Relaxed structures: R-3m KLaS2(10-14) on P63/mmc MoSe2(0001)

3 cells of KLaS2(10-14) on 12 of MoSe2(0001), with [3-2-1-1] along [11-20]; the film is strained by +4.8% and −3.4% in the plane and +0.0% along its normal. The learned potential PET-MAD placed the film on the substrate, for up to three pairs of terminations. DFT then relaxed up to 6 Å on each side of the interface, with the rest of the substrate held and the rest of the film rigid, and the same atoms of each slab alone.

The interface (18 K, 18 La, 48 Mo, 36 S and 96 Se atoms), relaxed in r2SCAN+rVV10:
216
Lattice="-9.9299 0 0 3.31 -11.466 0 0 0 56" pbc="T T F"
Se -4.96 -10.511 7.14
Se -1.65 -10.511 7.14
Se 1.66 -10.511 7.14
Se -6.615 -7.644 7.14
Se -3.305 -7.644 7.14
Se 0.005 -7.644 7.14
Se -8.27 -4.778 7.14
Se -4.96 -4.778 7.14
Se -1.65 -4.778 7.14
Se -6.615 -1.911 7.14
Se -3.305 -1.911 7.14
Se 0.005 -1.911 7.14
Mo -6.617 -9.556 8.794
Mo -3.307 -9.556 8.794
Mo 0.003 -9.556 8.794
Mo -4.962 -6.689 8.794
Mo -1.652 -6.689 8.794
Mo 1.658 -6.689 8.794
Mo -6.617 -3.823 8.794
Mo -3.307 -3.823 8.794
Mo 0.003 -3.823 8.794
Mo -8.272 -0.956 8.794
Mo -4.962 -0.956 8.794
Mo -1.652 -0.956 8.794
Se -4.962 -10.512 10.443
Se -1.653 -10.512 10.443
Se 1.657 -10.512 10.443
Se -6.618 -7.646 10.443
Se -3.308 -7.646 10.443
Se 0.002 -7.646 10.443
Se -8.273 -4.779 10.443
Se -4.962 -4.779 10.443
Se -1.653 -4.779 10.443
Se -6.617 -1.913 10.443
Se -3.307 -1.913 10.443
Se 0.002 -1.913 10.443
Se -6.62 -9.555 13.728
Se -3.31 -9.555 13.728
Se 0 -9.555 13.728
Se -4.965 -6.688 13.728
Se -1.655 -6.688 13.728
Se 1.655 -6.688 13.728
Se -6.62 -3.822 13.728
Se -3.31 -3.822 13.728
Se 0 -3.822 13.728
Se -8.275 -0.956 13.728
Se -4.965 -0.956 13.728
Se -1.655 -0.956 13.728
Mo -4.965 -10.51 15.387
Mo -1.655 -10.51 15.387
Mo 1.655 -10.51 15.387
Mo -6.62 -7.644 15.387
Mo -3.31 -7.644 15.387
Mo 0 -7.644 15.387
Mo -8.275 -4.777 15.387
Mo -4.965 -4.777 15.387
Mo -1.655 -4.777 15.387
Mo -6.62 -1.911 15.387
Mo -3.31 -1.911 15.387
Mo 0 -1.911 15.387
Se -6.62 -9.555 17.047
Se -3.31 -9.555 17.047
Se 0 -9.555 17.047
Se -4.965 -6.688 17.047
Se -1.655 -6.688 17.047
Se 1.655 -6.688 17.047
Se -6.62 -3.822 17.047
Se -3.31 -3.822 17.047
Se 0 -3.822 17.047
Se -8.275 -0.956 17.047
Se -4.965 -0.956 17.047
Se -1.655 -0.956 17.047
Se -4.965 -10.51 20.291
Se -1.655 -10.51 20.291
Se 1.655 -10.51 20.291
Se -6.62 -7.644 20.291
Se -3.31 -7.644 20.291
Se 0 -7.644 20.291
Se -8.275 -4.777 20.291
Se -4.965 -4.777 20.291
Se -1.655 -4.777 20.291
Se -6.62 -1.911 20.291
Se -3.31 -1.911 20.291
Se 0 -1.911 20.291
Mo -6.62 -9.555 21.95
Mo -3.31 -9.555 21.95
Mo 0 -9.555 21.95
Mo -4.965 -6.688 21.95
Mo -1.655 -6.688 21.95
Mo 1.655 -6.688 21.95
Mo -6.62 -3.822 21.95
Mo -3.31 -3.822 21.95
Mo 0 -3.822 21.95
Mo -8.275 -0.956 21.95
Mo -4.965 -0.956 21.95
Mo -1.655 -0.956 21.95
Se -4.965 -10.51 23.609
Se -1.655 -10.51 23.609
Se 1.655 -10.51 23.609
Se -6.62 -7.644 23.609
Se -3.31 -7.644 23.609
Se 0 -7.644 23.609
Se -8.275 -4.777 23.609
Se -4.965 -4.777 23.609
Se -1.655 -4.777 23.609
Se -6.62 -1.911 23.609
Se -3.31 -1.911 23.609
Se 0 -1.911 23.609
Se -6.627 -9.551 26.864
Se -3.302 -9.555 26.861
Se -0.003 -9.556 26.881
Se -4.968 -6.682 26.868
Se -1.652 -6.692 26.859
Se 1.658 -6.692 26.865
Se -6.612 -3.818 26.873
Se -3.309 -3.818 26.861
Se 0.006 -3.825 26.851
Se -8.262 -0.956 26.854
Se -4.965 -0.95 26.888
Se -1.658 -0.952 26.857
Mo -4.965 -10.508 28.505
Mo -1.662 -10.5 28.542
Mo 1.658 -10.518 28.528
Mo -6.62 -7.642 28.528
Mo -3.312 -7.644 28.514
Mo 0.002 -7.636 28.525
Mo -8.273 -4.78 28.513
Mo -4.955 -4.773 28.529
Mo -1.651 -4.777 28.508
Mo -6.626 -1.911 28.535
Mo -3.296 -1.915 28.526
Mo 0.006 -1.908 28.499
Se -6.617 -9.557 30.176
Se -3.328 -9.547 30.176
Se 0.006 -9.546 30.188
Se -4.964 -6.685 30.183
Se -1.66 -6.683 30.173
Se 1.661 -6.682 30.182
Se -6.622 -3.832 30.184
Se -3.29 -3.826 30.177
Se 0.003 -3.816 30.163
Se -4.963 -0.956 30.187
Se -1.634 -0.967 30.171
Se -8.287 -0.945 30.169
K -5.604 -10.65 33.391
S -6.75 -7.75 33.394
K -3.415 -6.838 33.394
S -4.562 -3.931 33.396
K -1.22 -3.009 33.399
S -2.349 -0.099 33.407
La -7.235 -4.969 33.533
S -2.312 -9.778 33.642
La 0.5 -8.792 33.56
S -0.123 -5.949 33.626
S -7.839 -2.13 33.635
La -5.017 -1.151 33.593
S 0.31 -8.716 36.372
S -7.417 -4.898 36.352
S -5.211 -1.077 36.397
La -2.494 -9.709 36.501
K -6.33 -7.809 36.527
La -0.289 -5.887 36.49
K -4.136 -3.997 36.535
La -8.017 -2.07 36.495
K -1.914 -0.162 36.539
S -5.269 -10.719 36.673
S -3.063 -6.897 36.674
S -0.861 -3.074 36.673
S -2.571 -9.682 39.405
S -0.365 -5.86 39.405
S -8.088 -2.038 39.405
La -5.372 -10.697 39.569
K 0.698 -8.786 39.569
La -3.166 -6.875 39.569
K -7.026 -4.964 39.569
La -0.959 -3.053 39.569
K -4.819 -1.142 39.569
S -5.969 -7.89 39.732
S -3.763 -4.068 39.732
S -1.556 -0.246 39.732
S -5.504 -10.688 42.465
S -3.297 -6.866 42.465
S -1.09 -3.044 42.465
K -2.235 -9.792 42.628
La -6.098 -7.88 42.629
K -0.028 -5.97 42.628
La -3.891 -4.059 42.629
K -7.751 -2.148 42.628
La -1.685 -0.236 42.629
S 1.028 -8.896 42.792
S -6.695 -5.074 42.792
S -4.488 -1.252 42.792
S -6.2 -7.866 45.526
S -3.993 -4.044 45.526
S -1.787 -0.222 45.526
K -5.15 -10.766 45.674
La 0.949 -8.879 45.692
K -2.943 -6.944 45.674
La -6.775 -5.057 45.692
K -0.736 -3.122 45.674
La -4.568 -1.235 45.692
S -1.878 -9.86 45.791
S 0.329 -6.038 45.791
S -7.394 -2.216 45.791
S 0.779 -8.815 48.543
S -6.944 -4.993 48.543
S -4.738 -1.171 48.543
La -2.064 -9.79 48.573
La 0.143 -5.968 48.573
La -7.58 -2.146 48.573
S -4.713 -10.849 48.832
K -5.831 -7.938 48.774
S -2.506 -7.027 48.832
K -3.624 -4.116 48.774
S -0.3 -3.205 48.832
K -1.418 -0.294 48.774

The strained slab of R-3m KLaS2(10-14) alone (18 K, 18 La and 36 S atoms), relaxed in r2SCAN+rVV10:
72
Lattice="-9.9299 0 0 3.31 -11.466 0 0 0 28.8" pbc="T T F"
K -5.641 -10.666 6.691
S -6.758 -7.75 6.66
K -3.43 -6.843 6.685
S -4.551 -3.928 6.662
K -1.229 -3.022 6.69
S -2.345 -0.106 6.661
S -2.312 -9.782 6.927
La 0.515 -8.803 6.908
S -0.106 -5.96 6.927
La -7.208 -4.981 6.908
S -7.829 -2.139 6.928
La -5.003 -1.158 6.908
S 0.315 -8.728 9.69
S -7.408 -4.906 9.69
S -5.202 -1.083 9.69
La -2.504 -9.714 9.794
K -6.328 -7.822 9.825
La -0.298 -5.893 9.794
K -4.122 -4 9.826
La -8.021 -2.071 9.794
K -1.916 -0.178 9.825
S -5.271 -10.727 9.964
S -3.064 -6.905 9.964
S -0.858 -3.083 9.964
S -2.577 -9.693 12.704
S -0.37 -5.871 12.704
S -8.094 -2.049 12.704
La -5.378 -10.707 12.867
K 0.692 -8.797 12.867
La -3.172 -6.885 12.867
K -7.031 -4.975 12.867
La -0.965 -3.063 12.867
K -4.825 -1.153 12.867
S -5.975 -7.901 13.03
S -3.768 -4.079 13.03
S -1.562 -0.257 13.03
S -5.509 -10.699 15.763
S -3.303 -6.877 15.763
S -1.096 -3.055 15.763
K -2.24 -9.803 15.927
La -6.104 -7.891 15.927
K -0.034 -5.981 15.927
La -3.897 -4.069 15.927
K -7.757 -2.159 15.927
La -1.69 -0.247 15.927
S 1.023 -8.907 16.09
S -6.701 -5.085 16.09
S -4.494 -1.263 16.09
S -6.206 -7.877 18.824
S -3.999 -4.055 18.824
S -1.792 -0.233 18.824
K -5.155 -10.777 18.973
La 0.943 -8.889 18.99
K -2.949 -6.955 18.973
La -6.78 -5.067 18.99
K -0.742 -3.133 18.973
La -4.574 -1.245 18.99
S -1.884 -9.87 19.089
S 0.323 -6.048 19.089
S -7.4 -2.227 19.089
S 0.773 -8.826 21.841
S -6.95 -5.004 21.841
S -4.744 -1.182 21.841
La -2.07 -9.8 21.871
La 0.137 -5.978 21.871
La -7.586 -2.156 21.871
S -4.718 -10.859 22.131
K -5.837 -7.949 22.073
S -2.512 -7.037 22.131
K -3.63 -4.126 22.073
S -0.305 -3.215 22.131
K -1.423 -0.304 22.073
